Relaxed crystal structures

KBa6TaSi6F42 (R-3), relaxed in r2SCAN:
{"group": "R-3", "cell": {"a": 19.14, "c": 7}, "sites": [["Ta", "3a", 0, 0, 0], ["K", "3b", 0, 0, 0.5], ["Si", "18f", 0.2377, 0.048, 0.3255], ["Ba", "18f", 0.243, 0.048, 0.8232], ["F", "18f", 0.0297, 0.9391, 0.1605], ["F", "18f", 0.2669, 0.9945, 0.4671], ["F", "18f", 0.2935, 0.1301, 0.4665], ["F", "18f", 0.1588, 0.0215, 0.4704], ["F", "18f", 0.2104, 0.1017, 0.1815], ["F", "18f", 0.1839, 0.9663, 0.1837], ["F", "18f", 0.319, 0.0748, 0.1815]]}

Ba5Si4O8Cl10 (P-3m1), relaxed in r2SCAN:
{"group": "P-3m1", "cell": {"a": 5.231, "c": 28.415}, "sites": [["Ba", "1a", 0, 0, 0], ["Ba", "2d", "1/3", "2/3", 0.148], ["Ba", "2d", "1/3", "2/3", 0.705], ["Si", "2d", "1/3", "2/3", 0.4427], ["Si", "2d", "1/3", "2/3", 0.5562], ["O", "2d", "1/3", "2/3", 0.4996], ["O", "6i", 0.4994, 0.5006, 0.576], ["Cl", "2c", 0, 0, 0.1115], ["Cl", "2c", 0, 0, 0.3319], ["Cl", "2d", "1/3", "2/3", 0.0365], ["Cl", "2d", "1/3", "2/3", 0.2587], ["Cl", "2d", "1/3", "2/3", 0.8153]]}

BaBeSiO2F4 (P21/m), relaxed in r2SCAN:
{"group": "P2_1/m", "cell": {"a": 9.022, "b": 5.245, "c": 21.814, "beta": 92.05}, "sites": [["Ba", "2e", 0.1919, 0.25, 0.0511], ["Ba", "2e", 0.6955, 0.25, 0.1096], ["Ba", "2e", 0.3284, 0.75, 0.2124], ["Ba", "2e", 0.8417, 0.75, 0.2634], ["Be", "2e", 0.0764, 0.25, 0.2237], ["Be", "2e", 0.5851, 0.25, 0.2594], ["Be", "2e", 0.4497, 0.75, 0.0629], ["Be", "2e", 0.9545, 0.75, 0.0969], ["F", "2e", 0.9136, 0.25, 0.1969], ["F", "2e", 0.1961, 0.25, 0.1741], ["F", "4f", 0.0965, 0.0044, 0.2619], ["F", "2e", 0.4263, 0.25, 0.2802], ["F", "2e", 0.7177, 0.25, 0.3057], ["F", "4f", 0.6039, 0.0087, 0.2171], ["F", "2e", 0.609, 0.75, 0.0401], ["F", "2e", 0.3243, 0.75, 0.0131], ["F", "4f", 0.4281, 0.5125, 0.1043], ["F", "2e", 0.1168, 0.75, 0.1209], ["F", "2e", 0.8345, 0.75, 0.1458], ["F", "4f", 0.926, 0.5113, 0.0562], ["Si", "2e", 0.4097, 0.25, 0.4241], ["Si", "2e", 0.0758, 0.25, 0.4238], ["Si", "2e", 0.5769, 0.75, 0.4278], ["Si", "2e", 0.9107, 0.75, 0.4285], ["O", "2e", 0.4121, 0.25, 0.4985], ["O", "2e", 0.0809, 0.25, 0.4981], ["O", "2e", 0.2402, 0.25, 0.3993], ["O", "2e", 0.7422, 0.75, 0.4015], ["O", "4f", 0.4916, -0.0028, 0.4019], ["O", "4f", -0.0111, -0.0022, 0.4008]]}

BaBeSiO2F4 (P-1), relaxed in r2SCAN:
{"group": "P-1", "cell": {"a": 8.984, "b": 5.254, "c": 21.952, "alpha": 85.42, "beta": 90.55, "gamma": 89.65}, "sites": [["Ba", "2i", 0.1885, 0.2251, 0.0517], ["Ba", "2i", 0.6897, 0.2215, 0.1086], ["Ba", "2i", 0.3134, 0.6743, 0.2114], ["Ba", "2i", 0.8236, 0.6933, 0.2639], ["Be", "2i", 0.0629, 0.1771, 0.2232], ["Be", "2i", 0.5719, 0.2257, 0.2621], ["Be", "2i", 0.4478, 0.7264, 0.0627], ["Be", "2i", 0.9475, 0.72, 0.0964], ["F", "2i", 0.905, 0.1623, 0.1938], ["F", "2i", 0.1913, 0.196, 0.1757], ["F", "2i", 0.0873, -0.0737, 0.2638], ["F", "2i", 0.0692, 0.417, 0.259], ["F", "2i", 0.4219, 0.2948, 0.2881], ["F", "2i", 0.7107, 0.2311, 0.3036], ["F", "2i", 0.5687, 0.9627, 0.2329], ["F", "2i", 0.5989, 0.4411, 0.2086], ["F", "2i", 0.6086, 0.7192, 0.0396], ["F", "2i", 0.3253, 0.7636, 0.0132], ["F", "2i", 0.4168, 0.4734, 0.1019], ["F", "2i", 0.4309, 0.9458, 0.106], ["F", "2i", 0.1098, 0.7167, 0.1194], ["F", "2i", 0.8257, 0.7017, 0.1456], ["F", "2i", 0.9234, 0.4941, 0.0559], ["F", "2i", 0.9198, 0.9708, 0.0555], ["Si", "2i", 0.4148, 0.2736, 0.4242], ["Si", "2i", 0.0801, 0.2769, 0.4246], ["Si", "2i", 0.5806, 0.7692, 0.4283], ["Si", "2i", 0.9157, 0.775, 0.4283], ["O", "2i", 0.413, 0.2551, 0.4984], ["O", "2i", 0.0799, 0.2555, 0.4985], ["O", "2i", 0.2462, 0.3157, 0.4002], ["O", "2i", 0.7477, 0.8055, 0.4021], ["O", "2i", 0.4803, 1.0094, 0.4035], ["O", "2i", 0.5152, 0.5152, 0.4021], ["O", "2i", 0.0092, 1.0192, 0.4024], ["O", "2i", 0.9809, 0.5225, 0.4002]]}

BaBeSiO2F4 (P21), relaxed in r2SCAN:
{"group": "P2_1", "cell": {"a": 8.967, "b": 5.236, "c": 21.824, "beta": 90.42}, "sites": [["Ba", "2a", 0.1881, 0.239, 0.052], ["Ba", "2a", 0.6886, 0.245, 0.109], ["Ba", "2a", 0.3119, 0.7393, 0.2126], ["Ba", "2a", 0.8219, 0.772, 0.2647], ["Be", "2a", 0.0612, 0.25, 0.2247], ["Be", "2a", 0.5696, 0.3022, 0.2622], ["Be", "2a", 0.4466, 0.7508, 0.0629], ["Be", "2a", 0.9466, 0.7489, 0.0968], ["F", "2a", 0.9026, 0.2298, 0.1955], ["F", "2a", 0.1889, 0.2584, 0.1765], ["F", "2a", 0.0851, 0.0094, 0.2643], ["F", "2a", 0.0689, 0.4989, 0.2621], ["F", "2a", 0.4185, 0.3747, 0.2881], ["F", "2a", 0.7073, 0.322, 0.3043], ["F", "2a", 0.5683, 0.0295, 0.2325], ["F", "2a", 0.5968, 0.5019, 0.209], ["F", "2a", 0.6078, 0.7604, 0.0397], ["F", "2a", 0.3237, 0.7672, 0.0134], ["F", "2a", 0.4211, 0.5037, 0.1005], ["F", "2a", 0.4239, 0.9787, 0.1079], ["F", "2a", 0.1084, 0.7576, 0.1204], ["F", "2a", 0.8235, 0.752, 0.1459], ["F", "2a", 0.923, 0.5052, 0.0576], ["F", "2a", 0.9197, 0.9824, 0.0543], ["Si", "2a", 0.4144, 0.3874, 0.424], ["Si", "2a", 0.0811, 0.4691, 0.4247], ["Si", "2a", 0.5817, 0.8869, 0.4281], ["Si", "2a", 0.9151, 0.9702, 0.4277], ["O", "2a", 0.4111, 0.3898, 0.4984], ["O", "2a", 0.0828, 0.4707, 0.4989], ["O", "2a", 0.2468, 0.4313, 0.3998], ["O", "2a", 0.7487, 0.9214, 0.4013], ["O", "2a", 0.4763, 0.1129, 0.4032], ["O", "2a", 0.5206, 0.6184, 0.4027], ["O", "2a", -0.0253, 0.2389, 0.4022], ["O", "2a", 1.0154, 0.7393, 0.401]]}

BaBeSiO2F4 (P21), relaxed in r2SCAN:
{"group": "P2_1", "cell": {"a": 8.922, "b": 5.2, "c": 22.161, "beta": 84.14}, "sites": [["Ba", "2a", 0.1743, 0.239, 0.0511], ["Ba", "2a", 0.6594, 0.2464, 0.1086], ["Ba", "2a", 0.2551, 0.7419, 0.2104], ["Ba", "2a", 0.7496, 0.7875, 0.2646], ["Be", "2a", 1.0014, 0.2509, 0.2228], ["Be", "2a", 0.4989, 0.2987, 0.258], ["Be", "2a", 0.4299, 0.7444, 0.0625], ["Be", "2a", 0.9216, 0.7451, 0.0966], ["F", "2a", 0.8519, 0.2156, 0.1934], ["F", "2a", 0.1433, 0.2514, 0.1756], ["F", "2a", 0.0149, 0.0199, 0.2655], ["F", "2a", 0.9954, 0.5095, 0.2566], ["F", "2a", 0.342, 0.3673, 0.285], ["F", "2a", 0.6298, 0.2967, 0.299], ["F", "2a", 0.5065, 0.0322, 0.2249], ["F", "2a", 0.5432, 0.5105, 0.2087], ["F", "2a", 0.5988, 0.7459, 0.0405], ["F", "2a", 0.3214, 0.7522, 0.0128], ["F", "2a", 0.3923, 0.5018, 0.1019], ["F", "2a", 0.3952, 0.9794, 0.105], ["F", "2a", 0.0797, 0.7515, 0.1184], ["F", "2a", 0.788, 0.7416, 0.1464], ["F", "2a", 0.9078, 0.5033, 0.0565], ["F", "2a", 0.9042, 0.9818, 0.0553], ["Si", "2a", 0.9359, 0.1589, 0.4266], ["Si", "2a", 0.6036, 0.2778, 0.4247], ["Si", "2a", 0.1027, 0.6586, 0.4272], ["Si", "2a", 0.4331, 0.7781, 0.4289], ["O", "2a", 0.9134, 0.1602, 0.4997], ["O", "2a", 0.5888, 0.2763, 0.4982], ["O", "2a", 0.7764, 0.2139, 0.4006], ["O", "2a", 0.275, 0.7202, 0.4026], ["O", "2a", -0.0064, -0.1223, 0.4036], ["O", "2a", 0.0547, 0.3804, 0.4038], ["O", "2a", 0.4943, 0.054, 0.4039], ["O", "2a", 0.5568, 0.5636, 0.4045]]}

BaBeSiO2F4 (P21), relaxed in r2SCAN:
{"group": "P2_1", "cell": {"a": 8.959, "b": 5.221, "c": 22.549, "beta": 99.13}, "sites": [["Ba", "2a", 0.2074, 0.2303, 0.0506], ["Ba", "2a", 0.7294, 0.239, 0.1072], ["Ba", "2a", 0.3911, 0.7329, 0.2081], ["Ba", "2a", 0.9213, 0.7787, 0.2605], ["Be", "2a", 0.1457, 0.2418, 0.2197], ["Be", "2a", 0.6673, 0.2952, 0.2563], ["Be", "2a", 0.4704, 0.7382, 0.0618], ["Be", "2a", 0.9835, 0.7375, 0.0952], ["F", "2a", 0.9774, 0.2068, 0.1905], ["F", "2a", 0.2573, 0.2443, 0.1732], ["F", "2a", 0.1871, 0.0092, 0.2613], ["F", "2a", 0.1611, 0.4993, 0.2531], ["F", "2a", 0.5285, 0.3678, 0.2831], ["F", "2a", 0.8244, 0.2994, 0.2966], ["F", "2a", 0.6525, 0.0266, 0.2249], ["F", "2a", 0.6777, 0.5015, 0.2061], ["F", "2a", 0.624, 0.7417, 0.0396], ["F", "2a", 0.3296, 0.7491, 0.0128], ["F", "2a", 0.4583, 0.4944, 0.1], ["F", "2a", 0.464, 0.9708, 0.1045], ["F", "2a", 0.155, 0.7448, 0.1172], ["F", "2a", 0.8811, 0.7337, 0.144], ["F", "2a", 0.9445, 0.4957, 0.0557], ["F", "2a", 0.9395, 0.9735, 0.0544], ["Si", "2a", 0.8869, 0.2948, 0.4249], ["Si", "2a", 0.5517, 0.3902, 0.4265], ["Si", "2a", 0.0558, 0.7947, 0.4304], ["Si", "2a", 0.389, 0.8907, 0.4285], ["O", "2a", 0.9213, 0.2932, 0.4978], ["O", "2a", 0.5811, 0.3908, 0.4992], ["O", "2a", 0.71, 0.3377, 0.404], ["O", "2a", 0.212, 0.8368, 0.4056], ["O", "2a", 0.9404, 1.0195, 0.4029], ["O", "2a", 0.9842, 0.5278, 0.4029], ["O", "2a", 0.433, 0.1654, 0.404], ["O", "2a", 0.4873, 0.6675, 0.4036]]}
